Relaxed structures: P21/c MoO2(10-1) on I4/mcm Nb5Si3(101)

2 cells of MoO2(10-1) on 1 of Nb5Si3(101), with [111] along [1-1-1]; the film is strained by +3.1% and +0.8% in the plane and −2.9% along its normal. The learned potential PET-MAD placed the film on the substrate, for up to three pairs of terminations. DFT then relaxed up to 6 Å on each side of the interface, with the rest of the substrate held and the rest of the film rigid, and the same atoms of each slab alone.

The interface (20 Mo, 30 Nb, 40 O and 18 Si atoms), relaxed in r2SCAN+rVV10:
108
Lattice="7.5291 0 0 0.8473 7.4813 0 0 0 38.4" pbc="T T F"
Si 3.021 0.531 6.89
Nb 0.445 0.446 6.991
Si 4.597 4.07 7.027
Nb 5.942 6.387 7.1
Nb 2.17 2.963 7.355
Si 0.831 5.264 7.44
Nb 5.222 1.606 7.862
Nb 3.248 5.876 8.415
Si 7.569 2.227 8.939
Nb 6.224 4.512 9.149
Nb 8.018 7.154 9.241
Si 3.833 3.407 9.292
Nb 2.429 1.15 9.491
Si 5.35 6.987 9.685
Nb 1.426 4.198 10.052
Nb 5.36 1.827 10.757
Si 2.248 6.514 11.141
Nb 4.342 4.911 11.389
Si 2.969 2.658 11.55
Nb 7.161 6.391 11.516
Nb 0.565 1.534 11.682
Si 6.73 3.798 11.909
Nb 3.495 0.176 12.307
Nb 1.589 4.364 12.996
Si 5.883 0.742 13.394
Nb 4.515 3.006 13.639
Si 2.118 1.892 13.779
Nb 6.306 5.633 13.779
Nb 1.589 7.117 13.919
Si 3.68 5.495 14.19
Nb 7.247 2.712 14.603
Nb 3.66 0.334 15.232
Si 0.591 5.036 15.613
Nb 2.645 3.379 15.868
Si 1.259 1.151 16.033
Nb 6.382 0.015 16.142
Nb 5.474 4.858 16.061
Si 5.05 2.282 16.414
Nb 2.726 6.139 16.881
Nb 7.374 2.82 17.68
Si 5.13 6.722 17.85
Si 0.407 0.384 18.149
Nb 2.878 1.48 18.159
Nb 7.493 5.577 18.311
Si 2.047 3.997 18.375
Nb 4.631 4.065 18.437
Nb 5.58 1.058 19.21
O 6.427 4.09 19.64
O 4.177 2.377 19.814
O 2.288 0.508 19.983
Nb 2.823 5.934 20.169
O 0.805 6.115 20.185
Mo 0.277 0.76 20.624
Mo 6.335 6.031 20.628
Mo 2.167 2.421 20.686
Mo 4.699 4.275 20.929
O 5.792 0.513 21.32
O 4.487 6.181 21.51
O 0.454 2.514 21.634
O 2.634 4.287 21.587
O 2.072 6.918 22.13
O 3.108 1.546 22.163
O 7.257 5.193 22.201
O 5.432 3.07 22.311
Mo 4.869 1.35 23.101
Mo 1.505 5.133 23.125
Mo 7.206 3.493 23.224
Mo 3.806 7.29 23.22
O 6.718 1.605 24.037
O 3.367 5.422 24.067
O 1.407 3.492 24.228
O 5.559 7.196 24.197
O 0.736 6.273 24.43
O 4.095 2.498 24.455
O 1.962 0.793 24.554
O 6.158 4.52 24.593
Mo 0.075 0.5 25.422
Mo 4.263 4.241 25.422
Mo 2.472 2.525 25.588
Mo 6.66 6.266 25.588
O 0.615 2.203 26.5
O 4.803 5.944 26.5
O 6.051 0.452 26.662
O 5.36 3.241 26.74
O 2.71 4.192 26.662
O 2.019 6.982 26.74
O 3.413 1.335 26.895
O 7.601 5.075 26.895
Mo 7.072 3.276 27.766
Mo 3.731 7.016 27.766
Mo 5.179 1.656 27.888
Mo 1.838 5.397 27.888
O 1.298 3.582 28.892
O 5.486 7.322 28.892
O 6.853 1.732 29.03
O 3.512 5.473 29.03
O 2.039 0.707 29.184
O 6.228 4.448 29.184
O 4.134 2.638 29.335
O 0.793 6.378 29.335
Mo 2.251 2.494 30.082
Mo 6.439 6.235 30.082
Mo 0.34 0.714 30.222
Mo 4.528 4.455 30.222
O 6.382 0.065 31.254
O 3.041 3.806 31.254
O 1.343 1.642 31.536
O 5.531 5.383 31.536

The slab of I4/mcm Nb5Si3(101) alone (30 Nb and 18 Si atoms), relaxed in r2SCAN+rVV10:
48
Lattice="7.5291 0 0 0.8473 7.4813 0 0 0 25.6" pbc="T T F"
Si 3.021 0.531 6.541
Nb 0.445 0.446 6.642
Si 4.597 4.07 6.678
Nb 5.942 6.387 6.752
Nb 2.17 2.963 7.006
Si 0.831 5.264 7.091
Nb 5.222 1.606 7.513
Nb 3.248 5.876 8.066
Si 7.569 2.227 8.59
Nb 6.224 4.512 8.8
Si 3.833 3.407 8.943
Nb 8.018 7.154 8.893
Nb 2.429 1.15 9.143
Si 5.35 6.987 9.336
Nb 1.426 4.198 9.703
Nb 5.36 1.827 10.408
Si 2.248 6.514 10.792
Nb 4.342 4.911 11.04
Si 2.969 2.658 11.201
Nb 7.161 6.391 11.167
Nb 0.565 1.534 11.333
Si 6.73 3.798 11.56
Nb 3.495 0.176 11.958
Nb 1.589 4.364 12.647
Si 5.883 0.742 13.045
Nb 4.515 3.006 13.291
Si 2.118 1.892 13.431
Nb 6.306 5.633 13.431
Nb 1.589 7.117 13.57
Si 3.698 5.512 13.826
Nb 7.239 2.705 14.209
Nb 3.668 0.359 14.898
Si 8.048 5.016 15.312
Nb 2.636 3.409 15.499
Si 1.249 1.154 15.679
Nb 5.438 4.889 15.758
Nb 6.417 0.053 15.866
Si 5.024 2.34 16.052
Nb 2.623 6.183 16.474
Nb 7.424 2.886 17.129
Si 5.024 6.722 17.574
Nb 2.816 1.569 17.68
Nb 7.458 5.692 17.972
Nb 4.59 3.984 18.087
Si 0.422 0.476 18.155
Si 1.995 4.038 18.27
Nb 5.514 1.282 18.497
Nb 2.931 6.296 19.081

The strained slab of P21/c MoO2(10-1) alone (20 Mo and 40 O atoms), relaxed in r2SCAN+rVV10:
60
Lattice="7.5291 0 0 0.8473 7.4813 0 0 0 25.6" pbc="T T F"
O 1.375 1.222 6.845
O 5.559 4.969 6.843
O 3.608 3.083 6.886
O 7.807 6.811 6.898
Mo 2.28 2.361 8.09
Mo 6.466 6.096 8.088
Mo 0.251 0.483 8.238
Mo 4.43 4.221 8.236
O 5.894 0.419 8.911
O 2.55 4.162 8.915
O 4.658 6.076 8.95
O 0.473 2.339 8.95
O 3.206 1.327 9.298
O 7.391 5.071 9.3
O 5.406 3.132 9.404
O 2.065 6.875 9.408
Mo 4.888 1.326 10.416
Mo 1.546 5.067 10.418
Mo 7.213 3.46 10.514
Mo 3.874 7.2 10.514
O 6.703 1.638 11.375
O 3.362 5.379 11.376
O 1.384 3.455 11.543
O 5.574 7.195 11.542
O 4.068 2.512 11.677
O 0.727 6.253 11.678
O 1.97 0.77 11.804
O 6.157 4.511 11.804
Mo 0.094 0.463 12.715
Mo 4.282 4.204 12.715
Mo 2.491 2.488 12.881
Mo 6.68 6.229 12.881
O 0.634 2.166 13.793
O 4.823 5.907 13.793
O 6.07 0.415 13.955
O 5.379 3.204 14.034
O 2.729 4.155 13.955
O 2.038 6.945 14.034
O 3.433 1.298 14.188
O 7.621 5.038 14.188
Mo 7.091 3.239 15.06
Mo 3.75 6.979 15.06
Mo 5.199 1.619 15.182
Mo 1.858 5.36 15.182
O 1.317 3.545 16.185
O 5.505 7.285 16.185
O 6.872 1.695 16.323
O 3.531 5.436 16.323
O 2.059 0.67 16.477
O 6.247 4.411 16.477
O 4.153 2.601 16.629
O 0.812 6.341 16.629
Mo 2.271 2.457 17.376
Mo 6.459 6.198 17.376
Mo 0.359 0.677 17.516
Mo 4.548 4.418 17.516
O 6.401 0.028 18.548
O 3.06 3.769 18.548
O 1.362 1.605 18.829
O 5.551 5.346 18.829

The interface (20 Mo, 30 Nb, 40 O and 18 Si atoms), relaxed in r2SCAN+rVV10:
108
Lattice="7.5291 0 0 0.8473 7.4813 0 0 0 38.4" pbc="T T F"
Nb 7.042 3.269 6.717
Si 3.075 0.47 7.069
Nb 0.484 0.611 7.072
Si 4.605 4.094 7.089
Nb 6.01 6.303 7.267
Nb 2.199 2.934 7.493
Si 0.91 5.286 7.559
Nb 5.203 1.661 8.04
Nb 3.296 5.84 8.593
Si 7.585 2.21 9.097
Nb 6.199 4.481 9.322
Nb 8.014 7.146 9.369
Si 3.829 3.393 9.474
Nb 2.42 1.122 9.651
Si 5.365 6.985 9.86
Nb 1.428 4.196 10.228
Nb 5.363 1.825 10.946
Si 2.239 6.514 11.295
Nb 4.333 4.911 11.565
Si 2.966 2.649 11.695
Nb 7.154 6.389 11.695
Nb 0.569 1.534 11.835
Si 6.73 3.798 12.081
Nb 3.495 0.176 12.479
Nb 1.589 4.364 13.167
Si 5.883 0.742 13.565
Nb 4.515 3.006 13.811
Si 2.105 1.887 13.948
Nb 6.301 5.628 13.959
Nb 1.593 7.111 14.101
Si 3.689 5.503 14.373
Nb 7.248 2.685 14.755
Nb 3.677 0.356 15.403
Si 8.082 5.02 15.808
Nb 2.688 3.417 16.011
Si 1.272 1.135 16.211
Nb 5.461 4.852 16.267
Nb 6.414 0.039 16.368
Si 5.044 2.294 16.674
Nb 2.649 6.185 17.034
Nb 7.467 2.754 17.686
Si 5.062 6.775 17.97
Nb 2.865 1.529 18.284
Nb 7.335 5.606 18.526
Si 2.047 4.077 18.599
Nb 4.597 4.103 18.62
Si 0.515 0.269 18.769
Nb 5.582 1.297 19.284
O 3.497 1.291 20.21
O 5.327 3.18 20.294
O 1.922 7.159 20.305
O 7.678 4.975 20.379
Mo 1.568 1.541 20.988
Mo 5.757 5.21 20.999
Mo 3.406 3.118 21.13
Mo 7.604 6.809 21.165
O 7.171 1.329 21.866
O 3.842 5.014 21.913
O 5.814 6.928 21.999
O 1.647 3.211 22.07
O 2.29 0.426 22.409
O 4.435 2.138 22.533
O 6.468 4.125 22.45
O 1.125 5.881 22.597
Mo 6.341 2.377 23.334
Mo 3.012 6.126 23.321
Mo 3.94 0.381 23.493
Mo 0.617 4.104 23.513
O 5.829 0.641 24.351
O 2.5 4.399 24.374
O 0.421 2.377 24.515
O 4.615 6.128 24.504
O 5.273 3.342 24.702
O 1.934 7.098 24.696
O 3.043 1.513 24.837
O 7.23 5.247 24.847
Mo 3.549 3.346 25.691
Mo 7.737 7.087 25.691
Mo 1.267 1.192 25.857
Mo 5.455 4.933 25.857
O 1.796 3.001 26.769
O 5.984 6.741 26.769
O 7.113 1.143 26.93
O 3.772 4.884 26.93
O 4.419 2.144 27.009
O 1.078 5.884 27.009
O 2.344 0.123 27.163
O 6.532 3.863 27.163
Mo 4.192 0.447 28.035
Mo 0.851 4.187 28.035
Mo 6.014 2.144 28.157
Mo 2.673 5.885 28.157
O 0.349 2.478 29.161
O 4.538 6.218 29.161
O 5.75 0.491 29.299
O 2.409 4.231 29.299
O 3.122 1.417 29.453
O 7.31 5.158 29.453
O 5.156 3.294 29.604
O 1.815 7.035 29.604
Mo 1.323 1.408 30.351
Mo 5.511 5.148 30.351
Mo 3.307 3.107 30.491
Mo 7.495 6.847 30.491
O 7.46 0.77 31.523
O 4.119 4.511 31.523
O 2.271 2.214 31.805
O 6.46 5.955 31.805

The interface (20 Mo, 30 Nb, 40 O and 18 Si atoms), relaxed in r2SCAN+rVV10:
108
Lattice="7.5291 0 0 0.8473 7.4813 0 0 0 38.4" pbc="T T F"
Nb 3.002 5.721 6.636
Nb 7.116 3.263 7.265
Si 3.096 0.523 7.434
Nb 0.52 0.542 7.639
Si 4.675 4.063 7.558
Nb 5.976 6.356 7.779
Nb 2.251 3.015 8.042
Si 0.878 5.337 8.147
Nb 5.196 1.666 8.597
Nb 3.3 5.847 9.226
Si 7.595 2.213 9.654
Nb 6.193 4.495 9.865
Si 3.832 3.39 10.044
Nb 8.018 7.154 9.975
Nb 2.443 1.135 10.196
Si 5.395 7.013 10.419
Nb 1.416 4.196 10.807
Nb 5.37 1.837 11.514
Si 2.247 6.519 11.879
Nb 4.343 4.905 12.125
Si 2.966 2.649 12.265
Nb 7.154 6.389 12.265
Nb 0.569 1.534 12.405
Si 6.73 3.798 12.65
Nb 3.495 0.176 13.048
Nb 1.589 4.364 13.737
Si 5.883 0.742 14.135
Nb 4.516 3.004 14.374
Si 2.112 1.87 14.509
Nb 6.313 5.621 14.558
Nb 1.587 7.103 14.663
Si 3.687 5.503 14.931
Nb 7.25 2.713 15.306
Nb 3.665 0.344 16.018
Si 8.07 4.986 16.447
Nb 2.643 3.38 16.584
Si 1.253 1.138 16.742
Nb 5.407 4.856 16.867
Nb 7.231 7.469 16.883
Si 5.076 2.318 17.04
Nb 2.673 6.178 17.56
Nb 7.417 2.807 18.326
Si 5.108 6.768 18.57
Nb 2.785 1.468 18.882
Si 0.287 0.445 18.988
Si 1.993 4.148 18.979
Nb 7.314 5.564 19.246
Nb 4.571 4.073 19.277
O 4.333 2.13 20.115
O 6.507 3.751 20.07
O 8.299 7.022 20.343
O 2.326 0.323 20.509
Mo 2.677 5.795 20.823
Mo 6.148 1.804 21.082
Mo 4.232 0.294 21.163
Mo 0.886 3.978 21.259
O 4.619 5.876 21.872
O 0.429 2.062 21.992
O 2.629 4.062 22.07
O 5.925 0.256 22.237
O 5.344 3.058 22.325
O 7.346 5.092 22.407
O 2.041 6.721 22.504
O 3.255 1.339 22.573
Mo 5.487 4.792 23.319
Mo 1.353 1.004 23.372
Mo 3.718 3.069 23.494
Mo 7.92 6.792 23.558
O 1.857 2.764 24.385
O 6.02 6.479 24.404
O 3.915 4.784 24.527
O 7.28 1.016 24.575
O 2.42 0.063 24.717
O 6.614 3.799 24.659
O 4.647 1.917 24.829
O 1.296 5.628 24.857
Mo 4.134 0.074 25.704
Mo 0.793 3.815 25.704
Mo 6.416 2.228 25.87
Mo 3.075 5.969 25.87
O 5.886 0.419 26.782
O 2.546 4.16 26.782
O 0.57 2.277 26.944
O 4.758 6.018 26.944
O 3.264 1.277 27.023
O 7.452 5.017 27.023
O 5.339 3.298 27.177
O 1.998 7.038 27.177
Mo 3.491 2.974 28.049
Mo 7.679 6.714 28.049
Mo 1.668 1.276 28.171
Mo 5.857 5.016 28.171
O 7.333 0.943 29.174
O 3.992 4.683 29.174
O 1.933 2.93 29.312
O 6.121 6.67 29.312
O 4.56 2.003 29.466
O 1.219 5.744 29.466
O 2.526 0.126 29.618
O 6.715 3.867 29.618
Mo 6.36 2.013 30.365
Mo 3.019 5.753 30.365
Mo 4.376 0.314 30.505
Mo 1.035 4.054 30.505
O 7.752 2.65 31.537
O 4.411 6.39 31.537
O 5.411 1.206 31.819
O 2.07 4.946 31.819

The slab of I4/mcm Nb5Si3(101) alone (30 Nb and 18 Si atoms), relaxed in r2SCAN+rVV10:
48
Lattice="7.5291 0 0 0.8473 7.4813 0 0 0 25.6" pbc="T T F"
Nb 3.002 5.721 6.539
Nb 7.116 3.263 7.168
Si 3.096 0.523 7.336
Nb 0.52 0.542 7.541
Si 4.675 4.063 7.46
Nb 5.976 6.356 7.681
Nb 2.251 3.015 7.944
Si 0.878 5.337 8.049
Nb 5.196 1.666 8.499
Nb 3.3 5.847 9.129
Si 7.595 2.213 9.556
Nb 6.193 4.495 9.767
Si 3.832 3.39 9.946
Nb 8.018 7.154 9.877
Nb 2.443 1.135 10.098
Si 5.395 7.013 10.321
Nb 1.416 4.196 10.71
Nb 5.37 1.837 11.416
Si 2.247 6.519 11.781
Nb 4.343 4.905 12.027
Si 2.966 2.649 12.167
Nb 7.154 6.389 12.167
Nb 0.569 1.534 12.307
Si 6.73 3.798 12.553
Nb 3.495 0.176 12.95
Nb 1.589 4.364 13.639
Si 5.883 0.742 14.037
Nb 4.515 3.007 14.278
Si 2.111 1.87 14.418
Nb 6.303 5.627 14.449
Nb 1.581 7.1 14.595
Si 3.686 5.499 14.824
Nb 7.255 2.703 15.223
Nb 3.657 0.33 15.914
Si 8.073 5.03 16.314
Nb 2.625 3.391 16.495
Si 1.249 1.113 16.697
Nb 5.422 4.862 16.745
Nb 6.374 0.018 16.842
Si 5.007 2.318 17.023
Nb 2.669 6.14 17.576
Nb 7.38 2.89 18.066
Si 5.085 6.747 18.505
Nb 2.848 1.568 18.635
Nb 7.485 5.667 18.927
Si 0.448 0.454 18.962
Nb 4.568 4.088 19.006
Si 2.004 4.007 19.089
